Relaxed structures: P-3m1 MgI2(0001) on P42/nmc HfO2(101)

3 cells of MgI2(0001) on 2 of HfO2(101), with [01-10] along [010]; the film is strained by +0.5% and −1.0% in the plane and +0.3% along its normal. The learned potential PET-MAD placed the film on the substrate, for up to three pairs of terminations. DFT then relaxed up to 6 Å on each side of the interface, with the rest of the substrate held and the rest of the film rigid, and the same atoms of each slab alone.

The interface (28 Hf, 18 I, 9 Mg and 56 O atoms), relaxed in r2SCAN+rVV10:
111
Lattice="-7.1284 0 0 -3.5642 -6.265 0 0 0 53.76" pbc="T T F"
O -5.362 -0.582 7.239
O -1.798 -0.582 7.239
O -7.128 -4.027 7.443
O -3.564 -4.027 7.443
Hf -8.917 -4.963 8.074
Hf -5.352 -4.963 8.074
Hf -7.116 -1.741 8.17
Hf -3.552 -1.741 8.17
O -5.343 -2.621 8.755
O -1.778 -2.621 8.755
O -7.134 -6.151 8.999
O -3.57 -6.151 8.999
O -8.915 -4.756 10.141
O -5.35 -4.756 10.141
O -7.126 -2.003 10.404
O -3.562 -2.003 10.404
Hf -7.127 -5.988 11.044
Hf -3.563 -5.988 11.044
Hf -5.347 -2.885 11
Hf -1.783 -2.885 11
O -5.346 -0.586 11.627
O -1.782 -0.586 11.627
O -7.128 -4.116 11.894
O -3.564 -4.116 11.894
O -5.346 -2.7 13.084
O -1.782 -2.7 13.084
O -7.129 -6.243 13.368
O -3.564 -6.243 13.368
Hf -7.128 -3.965 13.959
Hf -3.564 -3.965 13.959
Hf -5.346 -0.832 13.959
Hf -1.782 -0.832 13.959
O -8.911 -4.819 14.55
O -5.346 -4.819 14.55
O -7.128 -2.097 14.834
O -3.564 -2.097 14.834
O -5.346 -0.672 16.015
O -1.782 -0.672 16.015
O -7.128 -4.215 16.299
O -3.564 -4.215 16.299
Hf -8.911 -5.069 16.89
Hf -5.346 -5.069 16.89
Hf -7.129 -1.937 16.89
Hf -3.564 -1.937 16.89
O -5.346 -2.791 17.481
O -1.782 -2.791 17.481
O -7.128 -0.069 17.765
O -3.564 -0.069 17.765
O -8.911 -4.909 18.946
O -5.346 -4.909 18.946
O -7.128 -2.188 19.231
O -3.564 -2.188 19.231
Hf -7.128 -6.174 19.821
Hf -3.564 -6.174 19.821
Hf -5.346 -3.042 19.821
Hf -1.782 -3.042 19.821
O -5.346 -0.763 20.412
O -1.782 -0.763 20.412
O -7.128 -4.306 20.696
O -3.564 -4.306 20.696
O -5.34 -2.894 21.884
O -1.754 -2.888 21.89
O -7.129 -0.16 22.159
O -3.58 -0.136 22.159
Hf -1.799 -1.007 22.717
Hf -7.143 -4.133 22.783
Hf -3.606 -4.12 22.771
Hf -5.353 -1.022 22.756
O -8.947 -4.982 23.392
O -5.362 -5.024 23.358
O -3.56 -2.242 23.61
O -7.056 -2.261 23.653
O -1.746 -0.889 24.752
O -5.269 -0.823 24.81
O -7.142 -4.425 25.034
O -3.621 -4.342 25.024
Hf -5.401 -5.334 25.641
Hf -9.008 -5.184 25.585
Hf -7.11 -2.052 25.697
Hf -3.573 -2.043 25.683
O -1.779 -3.028 26.291
O -5.36 -2.939 26.343
O -7.106 -0.147 26.505
O -3.366 -0.223 26.59
I -8.632 -6.242 29.525
I -5.058 -4.192 29.506
I -1.49 -2.068 29.539
Mg -6.244 -6.252 31.189
Mg -2.676 -4.18 31.195
Mg -6.255 -2.069 31.189
I -3.874 -2.082 32.847
I -3.87 -6.253 32.877
I -7.425 -4.167 32.863
I -8.6 -6.252 36.401
I -5.036 -4.164 36.401
I -1.472 -2.075 36.401
Mg -6.224 -6.252 38.072
Mg -2.66 -4.164 38.072
Mg -6.224 -2.075 38.072
I -3.848 -6.252 39.743
I -7.412 -4.164 39.743
I -3.848 -2.075 39.743
I -8.594 -6.258 43.268
I -5.029 -4.17 43.268
I -1.465 -2.082 43.268
Mg -6.217 -6.259 44.931
Mg -2.653 -4.171 44.931
Mg -6.217 -2.083 44.931
I -3.839 -6.257 46.588
I -7.403 -4.169 46.588
I -3.839 -2.081 46.588

The strained slab of P-3m1 MgI2(0001) alone (18 I and 9 Mg atoms), relaxed in r2SCAN+rVV10:
27
Lattice="-7.1284 0 0 -3.5642 -6.265 0 0 0 30.24" pbc="T T F"
I -8.615 -6.25 6.609
I -5.051 -4.163 6.608
I -1.487 -2.071 6.607
Mg -6.239 -6.247 8.27
Mg -2.674 -4.159 8.27
Mg -6.238 -2.069 8.268
I -3.86 -6.248 9.934
I -7.425 -4.159 9.931
I -3.863 -2.073 9.933
I -8.599 -6.247 13.446
I -5.035 -4.158 13.446
I -1.471 -2.07 13.446
Mg -6.223 -6.247 15.118
Mg -2.659 -4.158 15.118
Mg -6.223 -2.07 15.118
I -3.847 -6.247 16.789
I -7.411 -4.158 16.789
I -3.847 -2.07 16.789
I -8.593 -6.253 20.313
I -5.028 -4.165 20.313
I -1.464 -2.076 20.313
Mg -6.216 -6.254 21.977
Mg -2.652 -4.165 21.977
Mg -6.216 -2.077 21.977
I -3.838 -6.252 23.633
I -7.402 -4.163 23.633
I -3.838 -2.075 23.633
